Relaxed structures from a DFT study of an adlayer of CH on Al/Rh-terminated RhAl(110)

They can include metastable forms and reference structures, such as a clean host or a free molecule. Learned potentials proposed many of the starting structures, and made any amorphous part.

A slab (Al32C10H10Rh32), relaxed in rev-vdW-DF2 with the first 32 atoms held:
84
Lattice="10.3569 0 0 -3.4523 9.7646 0 0 0 22.5" pbc="T T F"
Rh 0.863 1.221 6
Al 3.452 1.221 6
Rh 6.042 1.221 6
Al 8.631 1.221 6
Al 0 3.662 6
Rh 2.589 3.662 6
Al 5.178 3.662 6
Rh 7.768 3.662 6
Rh -0.863 6.103 6
Al 1.726 6.103 6
Rh 4.315 6.103 6
Al 6.905 6.103 6
Al -1.726 8.544 6
Rh 0.863 8.544 6
Al 3.452 8.544 6
Rh 6.042 8.544 6
Al 0 0 8.114
Rh 2.589 0 8.114
Al 5.178 0 8.114
Rh 7.768 0 8.114
Rh -0.863 2.441 8.114
Al 1.726 2.441 8.114
Rh 4.315 2.441 8.114
Al 6.905 2.441 8.114
Al -1.726 4.882 8.114
Rh 0.863 4.882 8.114
Al 3.452 4.882 8.114
Rh 6.042 4.882 8.114
Rh -2.589 7.324 8.114
Al 0 7.324 8.114
Rh 2.589 7.324 8.114
Al 5.179 7.324 8.114
Rh 0.88 1.221 10.191
Al 3.469 1.209 10.181
Al 8.666 1.245 10.207
Rh 2.595 3.646 10.191
Al 0.01 3.654 10.166
Al 5.167 3.683 10.197
Al 1.715 6.062 10.207
Rh 4.296 6.145 10.212
Al 6.871 6.127 10.243
Al -1.749 8.548 10.197
Al 3.445 8.549 10.243
Rh 5.995 8.548 10.212
Rh 6.077 1.203 10.295
Rh 7.735 3.689 10.25
Rh -0.9 6.125 10.25
Rh 0.892 8.516 10.295
Rh 2.524 0.077 12.311
Rh 4.222 2.477 12.311
Rh -0.853 2.594 12.34
Rh 0.722 4.821 12.34
Rh 7.999 0.171 12.406
Al 6.904 2.515 12.385
Al 8.562 4.931 12.412
Rh 5.756 4.976 12.39
Rh 2.506 7.049 12.406
Al -0.07 7.299 12.385
Rh 7.584 7.561 12.39
Al 0.156 0.359 12.509
Al 3.166 4.616 12.509
Al 1.731 9.761 12.481
Al 5.011 7.442 12.614
Al 2.07 2.198 13.407
C 3.111 8.786 13.422
C 7.285 5.834 13.528
C 4.126 5.947 13.536
C 6.126 8.775 13.536
C 5.611 3.356 13.591
C -1.293 8.238 13.591
C 3.835 0.95 13.676
C 8.246 1.722 13.666
C 1.125 6.298 13.666
C 0.54 3.279 13.784
H 3.331 8.63 14.488
H 4.146 5.982 14.636
H 7.072 5.985 14.595
H 6.1 8.744 14.636
H 5.433 3.43 14.671
H -1.423 8.38 14.671
H 3.953 0.866 14.764
H 8.378 1.627 14.753
H 0.133 3.566 14.762
H 1.258 6.204 14.753

A slab (Al32C10H10Rh32), relaxed in rev-vdW-DF2 with the first 32 atoms held:
84
Lattice="10.3569 0 0 -3.4523 9.7646 0 0 0 22.5" pbc="T T F"
Rh 0.863 1.221 6
Al 3.452 1.221 6
Rh 6.042 1.221 6
Al 8.631 1.221 6
Al 0 3.662 6
Rh 2.589 3.662 6
Al 5.178 3.662 6
Rh 7.768 3.662 6
Rh -0.863 6.103 6
Al 1.726 6.103 6
Rh 4.315 6.103 6
Al 6.905 6.103 6
Al -1.726 8.544 6
Rh 0.863 8.544 6
Al 3.452 8.544 6
Rh 6.042 8.544 6
Al 0 0 8.114
Rh 2.589 0 8.114
Al 5.178 0 8.114
Rh 7.768 0 8.114
Rh -0.863 2.441 8.114
Al 1.726 2.441 8.114
Rh 4.315 2.441 8.114
Al 6.905 2.441 8.114
Al -1.726 4.882 8.114
Rh 0.863 4.882 8.114
Al 3.452 4.882 8.114
Rh 6.042 4.882 8.114
Rh -2.589 7.324 8.114
Al 0 7.324 8.114
Rh 2.589 7.324 8.114
Al 5.179 7.324 8.114
Al 1.758 6.08 10.147
Al -1.758 8.566 10.147
Al 3.464 1.211 10.205
Rh 6.054 1.238 10.222
Rh 7.755 3.644 10.222
Al -0.012 3.671 10.205
Rh -0.849 6.124 10.202
Al 6.918 6.095 10.205
Rh 0.849 8.524 10.202
Al 3.44 8.552 10.205
Al 8.618 1.23 10.254
Rh 0.841 1.251 10.278
Rh 2.611 3.631 10.278
Al 5.191 3.652 10.255
Rh 4.351 6.093 10.278
Rh 6.006 8.555 10.278
Rh 0.948 4.94 12.326
Rh 2.564 7.224 12.326
Al 0 7.324 12.321
Rh -2.564 7.424 12.325
Rh -0.949 9.707 12.325
Al 10.323 0.024 12.425
Rh 4.337 2.186 12.43
Al 1.725 2.441 12.424
Rh -0.889 2.694 12.431
Al 3.487 4.858 12.425
Rh 6.289 4.947 12.43
Al 5.178 7.324 12.424
Rh 4.068 9.704 12.431
Al -1.549 5.134 12.478
Al 1.548 9.514 12.478
Al 6.901 2.444 12.61
C 9.022 0.944 13.497
C 4.789 3.937 13.493
C 5.916 1.043 13.575
C 7.893 3.84 13.575
C 2.916 1.457 13.666
C 0.533 3.425 13.665
C 1.179 6.49 13.673
C 6.503 6.529 13.666
C 3.853 8.121 13.665
C -1.179 8.157 13.674
H 8.793 1.106 14.558
H 5.019 3.775 14.555
H 5.94 1.078 14.673
H 3.086 1.307 14.74
H 0.363 3.574 14.739
H 7.867 3.805 14.673
H 6.701 6.419 14.74
H 3.656 8.231 14.739
H 1.279 6.419 14.761
H -1.282 8.23 14.761

A slab (Al32C10H10Rh32), relaxed in rev-vdW-DF2 with the first 32 atoms held:
84
Lattice="10.3569 0 0 -3.4523 9.7646 0 0 0 22.5" pbc="T T F"
Rh 0.863 1.221 6
Al 3.452 1.221 6
Rh 6.042 1.221 6
Al 8.631 1.221 6
Al 0 3.662 6
Rh 2.589 3.662 6
Al 5.178 3.662 6
Rh 7.768 3.662 6
Rh -0.863 6.103 6
Al 1.726 6.103 6
Rh 4.315 6.103 6
Al 6.905 6.103 6
Al -1.726 8.544 6
Rh 0.863 8.544 6
Al 3.452 8.544 6
Rh 6.042 8.544 6
Al 0 0 8.114
Rh 2.589 0 8.114
Al 5.178 0 8.114
Rh 7.768 0 8.114
Rh -0.863 2.441 8.114
Al 1.726 2.441 8.114
Rh 4.315 2.441 8.114
Al 6.905 2.441 8.114
Al -1.726 4.882 8.114
Rh 0.863 4.882 8.114
Al 3.452 4.882 8.114
Rh 6.042 4.882 8.114
Rh -2.589 7.324 8.114
Al 0 7.324 8.114
Rh 2.589 7.324 8.114
Al 5.179 7.324 8.114
Al 3.484 1.198 10.147
Al -0.032 3.684 10.147
Rh 0.878 1.241 10.202
Al 8.644 1.212 10.205
Rh 2.575 3.641 10.201
Al 5.165 3.67 10.205
Al 1.738 6.093 10.205
Rh 4.328 6.121 10.222
Rh 6.029 8.526 10.222
Al -1.738 8.554 10.205
Rh 6.077 1.21 10.278
Rh 7.732 3.672 10.278
Rh -0.885 6.134 10.278
Al 6.892 6.112 10.255
Rh 0.885 8.514 10.278
Al 3.465 8.535 10.255
Rh 2.675 0.058 12.326
Rh 4.29 2.341 12.326
Al 1.726 2.441 12.319
Rh -0.837 2.542 12.326
Rh 0.777 4.825 12.326
Rh 8.016 0.063 12.431
Al 6.904 2.441 12.425
Rh 5.793 4.818 12.431
Al 8.596 4.907 12.425
Rh 2.612 7.068 12.431
Al 0 7.324 12.425
Rh -2.612 7.579 12.431
Al 1.761 9.74 12.425
Al 0.178 0.251 12.475
Al 3.275 4.631 12.475
Al 5.179 7.323 12.611
C 7.293 5.829 13.493
C 3.064 8.819 13.494
C 4.189 5.924 13.575
C 6.168 8.723 13.575
C 2.904 1.608 13.673
C 8.23 1.646 13.666
C 5.579 3.236 13.666
C 0.548 3.274 13.673
C 1.192 6.339 13.666
C -1.191 8.308 13.666
H 7.063 5.991 14.555
H 3.294 8.656 14.555
H 8.428 1.536 14.74
H 5.38 3.346 14.74
H 4.212 5.957 14.673
H 1.361 6.189 14.74
H -1.361 8.459 14.74
H 6.145 8.69 14.673
H 3.005 1.537 14.761
H 0.447 3.345 14.761

A slab (Al32C12H12Rh32), relaxed in rev-vdW-DF2 with the first 32 atoms held:
88
Lattice="10.3569 0 0 -3.4523 9.7646 0 0 0 22.5" pbc="T T F"
Rh 0.863 1.221 6
Al 3.452 1.221 6
Rh 6.042 1.221 6
Al 8.631 1.221 6
Al 0 3.662 6
Rh 2.589 3.662 6
Al 5.178 3.662 6
Rh 7.768 3.662 6
Rh -0.863 6.103 6
Al 1.726 6.103 6
Rh 4.315 6.103 6
Al 6.905 6.103 6
Al -1.726 8.544 6
Rh 0.863 8.544 6
Al 3.452 8.544 6
Rh 6.042 8.544 6
Al 0 0 8.114
Rh 2.589 0 8.114
Al 5.178 0 8.114
Rh 7.768 0 8.114
Rh -0.863 2.441 8.114
Al 1.726 2.441 8.114
Rh 4.315 2.441 8.114
Al 6.905 2.441 8.114
Al -1.726 4.882 8.114
Rh 0.863 4.882 8.114
Al 3.452 4.882 8.114
Rh 6.042 4.882 8.114
Rh -2.589 7.324 8.114
Al 0 7.324 8.114
Rh 2.589 7.324 8.114
Al 5.179 7.324 8.114
Al 3.43 8.56 10.133
Rh 0.874 1.222 10.214
Al 3.437 1.232 10.23
Al 8.645 1.21 10.173
Al 0.041 3.633 10.188
Rh 2.592 3.651 10.214
Al 5.186 3.678 10.221
Al 1.741 6.094 10.173
Rh 4.339 6.09 10.241
Al 6.928 6.087 10.249
Al -1.739 8.532 10.221
Rh 6.061 8.526 10.24
Rh 6.011 1.249 10.28
Rh 7.778 3.639 10.289
Rh -0.838 6.101 10.288
Rh 0.826 8.564 10.28
Al -1.524 4.739 12.25
Rh 2.658 7.372 12.297
Rh 4.292 9.683 12.296
Al 5.1 0.056 12.393
Rh 9.576 2.205 12.398
Al 6.926 2.43 12.383
Rh 4.253 2.682 12.408
Rh 1.114 4.885 12.398
Al 0.018 7.308 12.383
Al 5.123 7.364 12.358
Rh -1.11 9.744 12.409
Al 1.749 2.425 12.531
Rh 6.129 4.974 12.607
Al 3.651 5.182 12.601
Rh 7.711 7.212 12.605
Al 6.69 9.48 12.596
C 3.821 0.962 13.511
C -0.273 3.856 13.497
C 0.757 1.051 13.562
C 8.145 1.46 13.617
C 2.714 3.818 13.561
C 1.339 6.481 13.618
C 3.01 8.857 13.612
C 5.708 3.253 13.686
C 7.811 5.464 13.703
C -1.164 8.181 13.686
C 5.51 6.249 14.176
C 6.303 7.372 14.174
H 3.619 1.104 14.581
H -0.133 3.757 14.582
H 0.824 1.171 14.652
H 8.261 1.345 14.703
H 2.623 3.714 14.652
H 1.484 6.411 14.704
H 3.006 8.861 14.71
H 5.56 3.288 14.774
H 7.823 5.458 14.794
H -1.247 8.308 14.774
H 4.85 5.983 15.015
H 6.333 8.086 15.01
